Relaxed structures from a DFT study of these cases:
- a Ga vacancy with added 2 H near the interface of amorphous HfO2 on amorphous InGa3Zn2O8
- a Ga vacancy near the interface of amorphous HfO2 on amorphous InGa3Zn2O8

They can include metastable forms and reference structures, such as a clean host or a free molecule. Learned potentials proposed many of the starting structures, and made any amorphous part.

A periodic cell (Ga29H2Hf40In10O160Zn20, charge +1), relaxed in HSE06:
261
Lattice="11 0 0 0 11 0 0 0 25.96" pbc="T T T"
O 8.263 1.452 0.027
Ga 0.885 4.937 0.117
O 0.75 1.478 0.503
Ga 1.9 9.425 0.612
O 4.585 5.744 0.734
O 4.523 10.96 0.708
O 3.456 8.418 0.85
Zn 4.995 1.877 0.868
O 10.367 5.946 0.911
O 0.376 8.348 0.949
In 9.853 2.496 1.112
O 7.898 9.896 1.248
O 1.913 5.764 1.484
Zn 7.555 0.757 1.736
O 7.303 5.889 1.703
Zn 7.183 7.986 1.757
In 9.92 9.763 1.938
O 3.39 2.124 2.041
Zn 2.804 4.012 2
Zn 5.79 4.686 2.043
O 1.324 10.486 2.032
Ga 1.649 1.413 2.174
Ga 0.611 6.915 2.25
Ga 4.769 9.988 2.265
O 6.156 2.783 2.4
O 9.534 0.869 2.45
O 0.973 3.261 2.488
O 8.997 3.774 2.524
In 3.606 6.907 2.46
O 9.082 7.765 2.455
Ga 9.022 5.673 2.583
O 5.42 8.222 2.835
O 6.092 0.238 3.011
O 4.155 4.897 3.212
O 1.872 7.951 3.153
Zn 4.752 1.85 3.53
O 10.763 5.869 3.51
O 3.66 10.319 3.644
Zn 7.717 3.027 3.742
Ga 1.889 9.799 3.716
O 1.361 0.928 4.046
Ga 0.491 4.254 3.983
O 10.282 9.723 4.065
O 8.355 6.039 4.377
In 10.251 0.877 4.482
In 9.066 8.017 4.577
Ga 6.919 10.857 4.609
O 3.882 6.925 4.728
Ga 5.634 7.966 4.731
O 7.208 9.082 4.768
O 8.189 1.207 4.936
O 10.491 3.071 4.994
Ga 3.704 4.912 5.029
O 3.975 2.693 5.073
O 1.88 4.725 5.162
O 6.946 3.662 5.397
O 1.803 9.357 5.518
In 2.234 1.73 5.718
Ga 7.495 5.352 5.816
O 6.256 6.685 5.894
Ga 2.991 8.055 5.875
O 5.938 0.661 5.956
O 4.718 8.88 6.246
O 10.962 0.376 6.439
Zn 0.118 9.373 6.439
Zn 5.339 3.114 6.456
O 9.904 7.897 6.46
Ga 7.657 1.542 6.776
Ga 10.591 3.46 6.783
O 4.221 4.713 6.852
Ga 4.783 10.6 6.932
O 3.12 0.397 7.064
O 1.308 2.821 7.195
Zn 1.817 5.295 7.177
O 2.252 7.231 7.301
O 10.898 5.141 7.401
O 9.242 2.462 7.533
O 8.265 5.432 7.525
Zn 5.9 7.577 7.528
O 8.334 10.941 7.613
Ga 9.753 6.573 7.718
O 6.601 2.558 7.925
Ga 10.008 0.65 7.964
O 0.464 9.865 8.529
Ga 2.166 10.626 8.467
O 5.651 10.723 8.534
O 7.355 8.167 8.63
Zn 2.157 2.615 8.847
Ga 4.439 4.832 8.804
O 4.771 6.884 8.924
Ga 7.339 9.967 8.938
Ga 3.039 7.411 8.973
O 3.396 9.349 8.953
In 7.827 4.042 9.108
Zn 5.501 1.598 9.224
O 4.064 2.96 9.157
O 2.611 5.347 9.17
O 10.266 7.276 9.343
O 10.391 1.307 9.633
H 10.077 2.222 9.612
O 6.057 4.894 9.642
O 2.235 0.813 9.804
Ga 0.406 8.603 9.87
In 6.64 7.001 10.346
O 1.897 7.624 10.371
Ga 4.339 10.058 10.42
O 7.915 10.991 10.363
O 1.469 3.162 10.587
O 8.488 2.927 10.737
O 8.281 5.567 10.758
O 5.91 9.147 10.768
O 4.871 0.815 10.906
Ga 1.945 4.917 10.896
Zn 0.853 1.31 11.121
In 3.502 2.348 11.287
O 8.462 8.372 11.293
Ga 8.823 1.282 11.422
In 9.813 6.77 11.362
O 3.57 4.381 11.687
O 0.241 8.825 11.75
Ga 6.901 10.354 11.839
O 0.576 5.671 11.897
O 3.371 9.425 11.932
Zn 7.877 4.151 12.216
O 5.854 6.727 12.228
O 10.416 0.836 12.326
Ga 2.027 8.176 12.272
O 8.325 9.174 12.491
O 7.545 0.933 12.745
O 2.369 1.203 12.655
Ga 4.806 5.301 12.683
O 3.188 6.809 12.834
Zn 10.134 9.991 12.919
O 6.133 3.968 13.035
Zn 5.112 8.349 12.959
O 5.577 10.319 13.198
Zn 3.605 10.771 13.302
O 9.847 6.942 13.521
O 0.933 3.284 13.551
O 9.212 4.266 13.68
Hf 0.133 4.997 13.792
H 10.421 7.639 13.861
Hf 1.056 1.46 14.242
O 1.721 8.323 14.247
Hf 6.522 0.663 14.509
O 4.34 5.134 14.558
O 10.944 10.524 14.818
O 4.84 1.886 14.922
Zn 8.44 6.488 14.856
Hf 3.249 6.841 14.851
O 4.96 7.945 14.902
O 2.588 10.797 14.961
Hf 5.751 3.755 15.077
O 10.213 2.003 15.174
O 1.541 5.625 15.174
O 7.435 2.392 15.267
O 7.952 10.529 15.252
O 7.26 5.081 15.609
Hf 9.001 3.642 15.738
O 10.028 5.486 15.666
O 5.298 10.457 15.729
O 2.151 2.113 15.822
Hf 1.368 9.363 15.976
Hf 9.461 0.404 16.075
O 7.886 7.779 16.126
Hf 3.887 0.729 16.394
Hf 6.109 8.748 16.488
O 10.884 7.872 16.616
O 2.661 7.788 16.651
Hf 0.541 5.974 16.933
O 10.93 3.733 17.054
O 5.421 3.914 17.108
O 10.355 10.184 17.433
Hf 1.74 2.984 17.527
O 5.398 7.021 17.456
O 2.506 10.445 17.506
O 5.663 1.054 17.672
O 8.375 4.082 17.654
Hf 9.115 8.334 17.716
O 9.299 1.575 17.781
Hf 6.779 5.482 17.759
O 2.137 4.934 17.927
O 7.588 9.676 17.851
O 3.397 1.96 18.117
O 5.084 9.411 18.227
Hf 3.68 7.935 18.458
O 0.857 1.584 18.641
O 8.206 6.727 18.636
Hf 5.277 2.753 18.813
O 10.697 5.64 18.831
Hf 9.912 3.477 18.853
O 1.647 7.521 19.046
Hf 10.09 0.301 19.174
Hf 6.382 10.841 19.196
Hf 2.653 0.376 19.419
O 6.128 4.657 19.486
O 10.097 8.324 19.526
O 3.806 6.311 19.635
O 6.909 2.003 19.791
Hf 1.721 5.605 19.887
O 4.584 0.847 20.085
O 0.784 3.773 20.143
O 3.189 9.389 20.06
O 0.785 10.619 20.117
O 8.373 10.717 20.088
O 8.858 4.432 20.264
O 9.858 1.968 20.405
Hf 9.42 6.428 20.395
O 4.196 3.374 20.456
Hf 0.923 8.665 20.558
O 6.132 9.734 20.971
O 2.313 1.541 21.176
Hf 4.721 5.26 21.177
Hf 7.527 3.237 21.255
O 0.375 6.687 21.266
O 8.03 7.636 21.276
Hf 0.529 2.281 21.503
O 2.627 5.527 21.707
Hf 8.082 9.591 21.764
Hf 4.369 9.027 21.868
O 10.258 9.382 21.926
Hf 4.21 1.958 21.998
O 6.61 4.883 22.004
O 5.255 7.154 21.984
O 2.311 8.367 22.122
O 9.11 5.691 22.445
O 6.218 2.136 22.522
O 4.208 10.937 22.566
O 8.726 2.798 22.868
O 4.231 3.952 22.896
Hf 7.231 6.652 22.919
O 0.535 3.465 23.096
Hf 1.683 6.712 23.063
O 0.428 0.94 23.283
O 7.161 8.685 23.437
O 8.649 10.771 23.421
Hf 10.642 10.137 23.682
Hf 9.704 4.36 23.794
O 0.484 8.249 24.018
O 4.295 8.919 24.014
O 3.245 1.733 24.081
Hf 7.21 2.196 24.37
O 0.317 5.807 24.441
O 3.158 6.316 24.379
O 5.832 5.954 24.469
Hf 4.015 10.859 24.596
O 6.178 0.327 24.696
Hf 1.341 2.163 24.689
O 8.521 6.692 24.698
Hf 4.223 4.483 24.756
O 8.082 3.993 24.952
Hf 7.529 9.864 25.082
O 2.043 10.428 25.064
O 9.592 9.396 25.333
O 5.556 3.04 25.39
Hf 10.239 7.405 25.36
Hf 4.651 7.465 25.362
O 10.733 3.535 25.505
O 2.401 3.846 25.567
Zn 7.315 5.541 25.785
O 6.329 8.367 25.947

A periodic cell (Ga29H2Hf40In10O160Zn20, net moment 1 μB), relaxed in HSE06:
261
Lattice="11 0 0 0 11 0 0 0 25.96" pbc="T T T"
O 6.262 8.397 0.008
Ga 0.849 4.85 0.171
O 0.631 1.347 0.398
Ga 1.79 9.365 0.564
O 4.496 5.75 0.729
O 4.28 10.991 0.664
O 0.477 8.093 0.842
O 10.261 5.846 0.935
O 3.426 8.462 0.906
Zn 4.757 1.892 1
In 9.745 2.439 1.109
O 7.703 9.968 1.295
Zn 7.287 0.854 1.7
O 1.812 5.511 1.655
O 7.17 5.853 1.703
Zn 7.062 7.968 1.781
In 9.772 9.802 1.832
O 1.031 10.373 1.953
O 6.209 2.623 2.149
Zn 5.693 4.582 2.087
Ga 4.482 9.776 2.095
Ga 1.395 1.29 2.15
O 3.144 2.028 2.194
Ga 0.496 6.77 2.258
O 8.998 7.781 2.35
O 0.58 3.023 2.406
In 3.45 6.765 2.447
O 9.338 0.855 2.473
O 8.891 3.726 2.549
Ga 8.881 5.613 2.536
Zn 2.604 3.846 2.702
O 5.2 8.076 2.857
O 5.76 0.052 2.981
O 1.709 7.845 3.137
O 4.211 4.919 3.371
O 10.583 5.788 3.54
O 3.326 10.163 3.477
Zn 7.541 2.883 3.626
Zn 4.03 1.005 3.714
Ga 1.491 9.647 3.735
Ga 0.148 4.067 3.899
O 10.284 9.635 3.968
O 1.161 0.748 4.086
O 8.176 6.044 4.296
In 10.075 0.785 4.505
In 9.025 7.956 4.497
Ga 6.731 10.65 4.466
O 1.885 4.277 4.565
Ga 5.421 7.873 4.708
O 7.07 8.885 4.673
O 8.012 0.964 4.937
O 3.459 6.905 4.893
O 10.241 2.957 5.047
O 6.611 3.574 5.114
Ga 3.441 5.063 5.167
O 3.673 1.941 5.297
Ga 7.227 5.202 5.577
O 1.589 9.291 5.589
O 5.894 6.439 5.714
O 5.862 0.237 5.976
In 1.888 1.225 6.029
Ga 2.743 8.024 6.144
Zn 5.057 2.909 6.165
O 4.561 8.697 6.333
O 9.684 7.907 6.446
O 10.779 0.312 6.551
Zn 10.989 9.301 6.699
Ga 7.441 1.112 6.757
Ga 10.451 3.403 6.815
O 4.066 4.529 6.835
Ga 4.724 10.381 7.102
O 1.03 2.597 7.335
O 10.558 5.14 7.292
O 7.948 5.205 7.301
Zn 5.641 7.242 7.402
O 3.012 10.992 7.396
O 6.31 2.323 7.573
O 9.082 2.337 7.591
Ga 9.166 6.609 7.668
O 2.05 7.444 7.733
O 8.293 10.774 7.78
Ga 9.911 0.641 8.201
O 7.367 7.649 8.258
Zn 0.845 5.959 8.39
O 5.76 10.406 8.604
In 7.671 3.611 8.673
O 0.39 9.836 8.674
Ga 4.195 4.67 8.769
Ga 7.429 9.428 8.828
O 4.546 6.652 8.883
Ga 2.188 10.326 8.912
Zn 1.773 2.656 9.029
Zn 5.467 1.522 9.174
O 3.768 2.872 9.159
O 10.246 6.981 9.152
Ga 2.859 7.389 9.457
O 6.01 4.628 9.571
O 2.386 5.464 9.621
O 3.461 9.181 9.598
O 1.962 0.768 9.989
O 9.903 1.025 10.035
Ga 10.697 8.619 9.958
O 7.19 2.025 10.082
In 6.336 6.651 10.148
O 8.938 9.367 10.094
O 6.427 8.84 10.478
O 8.769 4.144 10.564
O 1.355 7.844 10.616
H 8.8 5.106 10.746
Ga 4.865 9.89 10.678
O 4.856 0.711 10.796
O 1.119 3.145 10.766
Ga 8.32 0.91 11.02
O 8.277 6.822 11.04
Zn 0.47 0.435 11.127
H 10.626 5.972 11.063
In 3.317 1.978 11.202
Ga 1.886 4.782 11.414
Zn 7.137 3.373 11.576
Ga 7.976 8.858 11.622
O 3.564 3.994 11.708
O 0.025 5.332 11.666
O 5.121 6.655 11.836
O 0.074 9.608 11.861
In 10.255 3.181 12.01
O 7.721 10.656 12.236
O 4.557 9.385 12.401
O 8.343 2.071 12.514
Ga 4.737 5.062 12.532
Ga 1.153 8.072 12.491
O 10.993 1.33 12.809
O 2.141 6.346 12.838
O 2.823 0.96 12.941
O 6.225 4.114 12.998
Zn 5.708 8.036 13.16
O 7.644 7.963 13.157
O 1.299 3.768 13.3
O 10.639 7.421 13.431
Zn 10.414 10.441 13.472
Zn 3.476 10.235 13.635
O 9.744 4.208 13.807
Hf 0.279 5.548 13.879
Hf 7.434 0.82 14.109
Hf 1.565 1.985 14.078
O 2.132 8.642 14.058
O 4.313 5.258 14.375
Zn 8.953 7.454 14.503
O 5.748 2.033 14.726
Hf 3.195 6.941 14.707
O 8.944 10.684 14.729
O 4.957 7.94 14.945
Hf 5.742 4.026 15.059
O 0.554 10.806 15.068
O 8.494 2.136 15.341
O 6.144 10.613 15.271
O 1.677 5.691 15.375
O 3.035 2.45 15.492
O 3.33 10.576 15.54
O 7.336 5.057 15.603
O 10.09 5.951 15.618
O 0.411 2.215 15.738
Hf 9.153 4.093 15.806
Hf 9.965 0.851 16.106
Hf 4.607 0.997 16.115
O 7.984 7.967 16.083
Hf 1.592 9.462 16.153
Hf 6.168 8.858 16.433
O 2.736 7.69 16.598
O 0.02 8.11 16.709
O 5.418 3.937 17.046
Hf 1.834 2.989 17.146
O 10.963 4.118 17.061
Hf 0.691 6.202 17.089
O 5.504 7.162 17.539
O 10.107 10.38 17.496
O 5.943 1.188 17.619
O 8.451 4.256 17.714
Hf 9.143 8.491 17.724
Hf 6.848 5.587 17.82
O 9.537 1.827 17.881
O 3.501 1.873 17.881
O 4.952 9.681 17.943
O 7.488 9.67 17.913
O 2.159 10.094 17.895
O 2.181 4.825 18.011
Hf 3.695 8.06 18.443
O 1.058 1.771 18.544
O 8.252 6.836 18.646
Hf 5.273 2.817 18.815
Hf 10.062 3.639 18.905
O 10.76 5.754 18.915
O 1.665 7.498 18.982
Hf 6.399 10.916 19.219
Hf 10.066 0.407 19.252
Hf 2.666 0.497 19.313
O 6.095 4.729 19.443
O 10.137 8.428 19.534
O 3.84 6.426 19.667
O 6.908 2.076 19.806
Hf 1.778 5.61 19.923
O 4.618 0.925 19.984
O 3.256 9.4 20.092
O 8.356 10.795 20.113
O 0.774 10.776 20.167
O 0.733 3.887 20.322
O 8.86 4.518 20.269
O 9.878 2.068 20.449
O 4.185 3.433 20.44
Hf 9.459 6.501 20.437
Hf 0.967 8.762 20.504
O 6.133 9.746 20.935
O 2.357 1.595 21.131
Hf 4.726 5.316 21.194
Hf 7.579 3.272 21.277
O 0.406 6.788 21.264
O 8.049 7.683 21.31
Hf 0.557 2.28 21.535
O 2.651 5.594 21.747
Hf 8.096 9.625 21.802
Hf 4.363 9.048 21.87
O 10.262 9.467 21.927
Hf 4.199 2.004 22.006
O 6.621 4.912 21.991
O 5.278 7.182 22.008
O 2.273 8.437 22.144
O 6.211 2.154 22.508
O 9.124 5.724 22.479
O 4.225 10.964 22.529
O 8.685 2.812 22.912
O 4.223 3.968 22.904
Hf 7.224 6.684 22.945
O 0.468 3.462 23.129
Hf 1.622 6.768 23.074
O 0.419 0.93 23.239
O 7.164 8.718 23.468
O 8.662 10.746 23.485
Hf 10.651 10.145 23.735
Hf 9.655 4.361 23.844
O 3.156 1.708 24.022
O 0.33 8.206 23.972
O 4.257 8.925 24.016
Hf 7.088 2.219 24.408
O 3.088 6.361 24.406
O 0.293 5.79 24.499
O 5.774 5.973 24.464
Hf 3.918 10.861 24.565
O 6.075 0.318 24.698
Hf 1.261 2.173 24.676
O 8.443 6.65 24.735
Hf 4.128 4.488 24.785
O 8.007 3.968 25.002
O 1.919 10.305 24.97
Hf 7.486 9.943 25.134
O 5.407 3.013 25.408
Hf 10.179 7.358 25.39
Hf 4.614 7.46 25.359
O 10.655 3.495 25.526
O 2.314 3.824 25.463
O 9.591 9.417 25.491
Zn 7.207 5.511 25.798
O 8.206 1.339 25.893

A periodic cell (Ga29H2Hf40In10O160Zn20, charge -1), relaxed in HSE06:
261
Lattice="11 0 0 0 11 0 0 0 25.96" pbc="T T T"
O 6.283 8.403 0.015
Ga 0.833 4.848 0.184
O 0.607 1.332 0.384
Ga 1.788 9.344 0.549
O 4.402 5.843 0.631
O 4.31 0.016 0.661
O 0.536 8.018 0.798
O 3.448 8.501 0.882
Zn 4.793 1.925 1.022
O 10.244 5.832 0.953
In 9.717 2.424 1.092
O 7.688 9.982 1.315
Zn 7.27 0.837 1.727
O 1.808 5.482 1.662
O 7.118 5.776 1.781
Zn 7.043 7.934 1.788
In 9.753 9.824 1.827
O 0.996 10.348 1.926
Ga 1.383 1.279 2.134
Ga 4.487 9.768 2.077
O 3.14 2.018 2.17
O 6.291 2.497 2.215
Ga 0.517 6.752 2.261
O 8.99 7.787 2.292
O 0.575 3.01 2.385
In 3.488 6.741 2.376
O 9.336 0.87 2.501
Ga 8.893 5.607 2.514
O 8.918 3.717 2.559
Zn 2.593 3.828 2.675
Zn 5.96 4.403 2.683
O 5.208 8.061 2.845
O 5.733 10.997 3.025
O 1.739 7.83 3.108
O 4.193 4.904 3.35
O 3.303 10.157 3.434
O 10.588 5.789 3.539
Zn 4.031 0.983 3.682
Zn 7.79 2.687 3.745
Ga 1.497 9.624 3.704
Ga 0.125 4.05 3.878
O 10.283 9.623 3.944
O 1.168 0.737 4.063
O 8.184 6.078 4.255
In 10.101 0.741 4.54
O 1.865 4.253 4.534
In 9.027 7.966 4.464
Ga 6.718 10.647 4.506
Ga 5.423 7.87 4.699
O 7.082 8.884 4.661
O 6.506 3.741 4.765
O 8.01 0.982 4.936
O 3.483 6.912 4.862
O 10.201 2.937 5.017
Ga 3.393 5.077 5.126
O 3.694 1.929 5.259
Ga 7.241 5.224 5.53
O 1.597 9.282 5.555
O 5.938 6.475 5.736
O 5.91 0.217 6.043
In 1.919 1.199 6.006
Zn 5.084 2.955 6.051
Ga 2.769 8.034 6.112
O 4.572 8.707 6.302
O 9.69 7.904 6.408
O 10.827 0.259 6.545
Zn 0.026 9.252 6.712
Ga 7.48 1.116 6.833
Ga 10.438 3.381 6.806
O 4.065 4.553 6.757
O 10.673 5.153 7.108
Ga 4.755 10.36 7.143
O 8.061 5.123 7.171
O 1.034 2.572 7.295
O 6.335 2.434 7.417
Zn 5.681 7.285 7.42
O 3.035 10.976 7.383
O 9.084 2.229 7.468
Ga 9.251 6.529 7.561
O 2.063 7.456 7.693
O 8.329 10.685 7.76
Ga 9.922 0.609 8.184
Zn 0.892 5.917 8.331
O 7.417 7.565 8.307
O 5.784 10.218 8.63
In 7.758 3.644 8.71
Ga 4.256 4.728 8.672
O 0.406 9.756 8.67
Ga 7.503 9.358 8.844
O 4.574 6.715 8.887
Ga 2.189 10.315 8.895
Zn 1.852 2.617 8.954
Zn 5.434 1.772 9.133
O 3.803 2.949 9.098
O 10.265 6.888 9.085
O 6.043 4.689 9.355
Ga 2.879 7.413 9.414
O 2.429 5.493 9.55
O 3.456 9.192 9.605
O 7.254 1.914 9.735
O 9.615 3.871 9.746
H 9.862 4.798 9.84
Ga 10.728 8.498 9.936
O 1.951 0.755 9.953
O 9.94 0.944 10.008
In 6.43 6.621 10.145
O 8.983 9.204 10.156
O 6.53 8.829 10.54
O 4.809 0.761 10.637
O 1.382 7.815 10.606
Ga 4.935 9.937 10.564
O 1.432 3.126 10.758
Ga 8.339 1.277 10.964
H 8.986 6.147 11.017
Zn 0.475 0.296 11.073
In 3.315 2.025 11.221
O 8.092 5.832 11.183
Ga 1.964 4.917 11.338
O 0.138 5.203 11.735
Ga 7.967 9.232 11.707
In 10.58 3.145 11.759
O 3.606 4.055 11.754
O 5.27 6.606 11.877
O 0.065 9.546 11.885
O 7.721 0.022 12.232
O 8.637 2.526 12.245
O 4.702 9.465 12.338
Zn 8.024 4.39 12.496
Ga 1.151 8.04 12.486
Ga 4.87 5.009 12.561
O 0.087 1.246 12.751
O 2.189 6.359 12.828
O 2.945 0.984 12.972
Zn 5.786 8.058 13.118
O 7.749 8.202 13.142
O 6.298 4.066 13.193
O 1.168 3.595 13.54
O 10.678 7.397 13.468
Zn 10.404 10.453 13.454
Zn 3.542 10.211 13.572
O 9.479 4.472 13.816
Hf 0.269 5.472 13.811
O 2.171 8.664 14.017
Hf 7.362 0.841 14.196
Hf 1.571 1.8 14.153
O 4.29 5.255 14.386
Zn 9.026 7.566 14.487
Hf 3.198 6.947 14.675
O 8.922 10.726 14.718
O 5.715 2.03 14.848
O 4.994 7.948 14.902
O 0.531 10.788 15.049
Hf 5.632 4.021 15.174
O 8.503 2.186 15.318
O 1.664 5.744 15.346
O 6.175 10.621 15.289
O 3.316 10.584 15.487
O 3.068 2.441 15.551
O 7.23 5.082 15.723
O 10.078 5.979 15.693
Hf 9.087 4.182 15.848
O 0.471 2.097 15.863
Hf 9.936 0.86 16.131
O 8.004 8.007 16.058
Hf 1.609 9.463 16.139
Hf 4.553 0.975 16.189
Hf 6.165 8.831 16.427
O 2.772 7.728 16.586
O 0.031 8.14 16.72
O 10.935 4.094 17.042
Hf 0.663 6.202 17.053
Hf 1.827 2.982 17.177
O 5.352 3.971 17.17
O 10.055 10.392 17.514
O 5.504 7.171 17.558
O 5.936 1.195 17.659
Hf 9.134 8.49 17.73
O 8.424 4.261 17.763
O 9.507 1.829 17.905
O 3.478 1.861 17.929
Hf 6.812 5.572 17.893
O 7.458 9.642 17.941
O 4.919 9.702 17.897
O 2.132 10.17 17.863
O 2.155 4.836 18.002
Hf 3.693 8.063 18.444
O 1.031 1.822 18.625
O 8.232 6.841 18.655
Hf 5.253 2.802 18.885
Hf 10.068 3.639 18.915
O 10.749 5.761 18.903
O 1.672 7.523 18.983
Hf 6.394 10.917 19.241
Hf 10.054 0.418 19.274
Hf 2.641 0.506 19.353
O 6.119 4.692 19.545
O 10.127 8.43 19.539
O 3.846 6.425 19.671
O 6.901 2.059 19.845
Hf 1.769 5.628 19.907
O 4.602 0.927 20.012
O 3.244 9.417 20.082
O 8.347 10.79 20.125
O 0.763 10.769 20.17
O 0.713 3.922 20.343
O 8.865 4.522 20.285
Hf 9.451 6.505 20.44
O 9.86 2.076 20.475
O 4.148 3.447 20.478
Hf 0.954 8.764 20.508
O 6.124 9.752 20.963
O 2.331 1.611 21.165
Hf 4.702 5.331 21.248
Hf 7.554 3.306 21.285
O 0.394 6.8 21.252
O 8.037 7.686 21.314
Hf 0.535 2.321 21.553
O 2.625 5.605 21.739
Hf 8.098 9.621 21.819
Hf 4.341 9.068 21.879
O 10.254 9.483 21.93
Hf 4.169 2.031 22.05
O 6.605 4.927 22.045
O 5.266 7.203 22.034
O 2.252 8.449 22.147
O 6.183 2.176 22.52
O 9.127 5.743 22.476
O 4.195 10.986 22.534
O 8.64 2.866 22.943
O 4.201 4.001 22.941
Hf 7.239 6.681 22.973
Hf 1.593 6.771 23.075
O 0.405 0.944 23.242
O 0.426 3.489 23.151
O 7.228 8.699 23.516
O 8.668 10.754 23.496
Hf 10.649 10.152 23.744
Hf 9.599 4.41 23.908
O 3.133 1.722 24.034
O 0.276 8.197 23.96
O 4.256 8.964 24
O 3.092 6.397 24.344
Hf 7.072 2.216 24.413
O 0.287 5.798 24.526
O 5.794 5.978 24.473
Hf 3.903 10.88 24.577
O 6.061 0.322 24.671
Hf 1.234 2.193 24.675
Hf 4.111 4.524 24.841
O 8.462 6.49 24.762
O 1.902 10.293 24.96
O 8.006 3.908 25.11
Hf 7.489 9.984 25.162
Hf 4.63 7.481 25.326
O 5.397 3.026 25.421
Hf 10.153 7.357 25.41
O 10.643 3.496 25.537
O 2.297 3.833 25.471
O 9.593 9.413 25.52
O 8.203 1.269 25.866
Zn 7.109 5.421 25.878
